Ag2As2S7 (C2/m)

Ag2As2S7 was modelled from Ag2P2O7 (C2/m; itself a constructed crystal) by replacing O by S, then replacing P by As.

Method
VASP relaxed the cell in r2SCAN, with PBE PAW potentials (S, As, Ag), a 450 eV cutoff, Gaussian smearing of 0.1 eV. That geometry also served for the hybrid HSE06 (VASP). A copy was also relaxed with PBEsol (VASP).

Computing times, on virtual CPUs of a shared Intel Xeon server
Method | k-points | One run
r2SCAN (VASP) | 5×5×6 | not given
r2SCAN (GPAW) | 5×5×6 | 3.3 min on 8 CPUs
PBEsol (VASP) | 5×5×6 | not given
TPSS (VASP) | 5×5×6 | not given
SCAN+rVV10 (VASP) | 5×5×6 | not given
HSE06 (VASP) | 6×6×6 | not given
One run is the wall time to compute the 11-atom cell from scratch, at fixed geometry with those k-points, plus any analysis of its bands, orbitals and charges, which differs between methods. HSE06 (VASP) takes its exact exchange from every second k-point along each axis.

A machine-learned potential finds that this structure, once disturbed, distorts and gains at least 49 meV per atom. The formation energy's elemental references include the S8 molecule. HSE06 tends to make a metal's bands too wide and its moments too large, so a GGA is often nearer to measurement. The density of states is a broadened average over interpolated bands, and can be 20% or more from the value at the Fermi level itself.

Structure
The crystal is monoclinic (C2/m). Its primitive cell in POSCAR format:
Ag2As2S7
1.0
4.6797 -5.1747 -0.094
4.6797 5.1747 -0.094
-2.115 0 5.5461
S As Ag
7 2 2
Direct
0 0 0.5
0.4166 0.4166 0.7292
0.5834 0.5834 0.2708
0.0571 0.4061 0.2125
0.9429 0.5939 0.7875
0.5939 0.9429 0.7875
0.4061 0.0571 0.2125
0.2083 0.2083 0.3935
0.7917 0.7917 0.6065
0.6959 0.3041 0
0.3041 0.6959 0

Properties
Property | r2SCAN | HSE06 | PBEsol
Formation energy (eV/atom) | 0.184 | n/a | 0.220
Volume per atom (Å³) | 24.23 | n/a | 23.15
Density of states within 0.4 eV of E_F (states/eV per atom) | 0.56 | 0.34 | 0.62

It has no band gap in r2SCAN, and the states at the Fermi level are mainly S p and Ag d. It has none in HSE06 either.

Stability
At 0 K, the machine-learned potential PET-MAD-S 1.6 finds it unstable, with imaginary vibration at the zone centre (down to 271i cm⁻¹). In r2SCAN it is unstable against its elements.